Relaxed point defects in Y3PdNi (P2/m)

Each is one defect in a periodic cell, named by the atoms that it adds and removes. Nearby atoms may have rearranged, and its site needn't be the most stable one. Unless it was free, the lattice is the bulk crystal's, which may come from another functional.

One interstitial H atom (HNi12Pd12Y36, net moment 1.8 μB), relaxed in r2SCAN with the lattice free:
61
Lattice="0.5036 0 -9.6589 0 -11.2202 0 -12.6333 -22.4404 -10.3573" pbc="T T T"
Y -10.395 -29.911 -18.318
Y -10.395 -26.189 -18.318
Y -10.379 -22.44 -18.297
Ni -11.883 -31.787 -16.64
Ni -11.884 -28.05 -16.626
Ni -11.883 -24.313 -16.64
Pd -9.098 -28.05 -16.495
Pd -9.095 -24.321 -16.505
Pd -9.095 -20.558 -16.505
Y -10.69 -29.925 -14.786
Y -10.69 -26.175 -14.786
Y -10.709 -22.44 -14.804
H -6.941 -22.44 -13.886
Y -4.68 -18.699 -13.313
Y -4.68 -14.961 -13.313
Y -4.779 -11.22 -13.304
Y -7.774 -24.274 -12.971
Y -7.774 -20.606 -12.971
Y -7.786 -16.83 -12.978
Y -11.356 -28.05 -11.783
Y -11.352 -24.299 -11.784
Y -11.352 -20.581 -11.784
Pd -9.222 -26.174 -11.345
Pd -9.222 -18.706 -11.345
Pd -9.216 -22.44 -11.243
Ni -6.385 -18.699 -11.172
Ni -6.385 -14.961 -11.172
Ni -6.367 -22.44 -10.997
Y -4.346 -16.83 -10.249
Y -4.347 -13.1 -10.242
Y -4.347 -9.339 -10.242
Y -7.705 -24.334 -9.452
Y -7.705 -20.546 -9.452
Y -7.709 -16.83 -9.483
Y -0.808 -13.089 -8.586
Y -0.808 -9.351 -8.585
Y -0.805 -5.61 -8.584
Ni -5.714 -18.679 -8.533
Ni -5.714 -14.98 -8.533
Ni -5.696 -11.22 -8.507
Pd -2.927 -14.96 -8.36
Pd -2.932 -11.22 -8.357
Pd -2.927 -7.48 -8.36
Y -4.39 -16.83 -6.711
Y -4.408 -13.095 -6.704
Y -4.408 -9.344 -6.704
Y -7.513 -22.44 -6.388
Y -7.5 -18.687 -6.411
Y -7.5 -14.972 -6.411
Y -1.327 -11.22 -5.562
Y -1.32 -7.484 -5.557
Y -1.32 -3.735 -5.557
Pd -3.031 -13.069 -3.885
Pd -3.031 -9.37 -3.885
Pd -3.011 -5.61 -3.88
Ni -0.185 -9.36 -3.738
Ni -0.182 -5.61 -3.742
Ni -0.185 -1.859 -3.737
Y -1.788 -11.22 -2.083
Y -1.767 -7.487 -2.087
Y -1.767 -3.733 -2.087
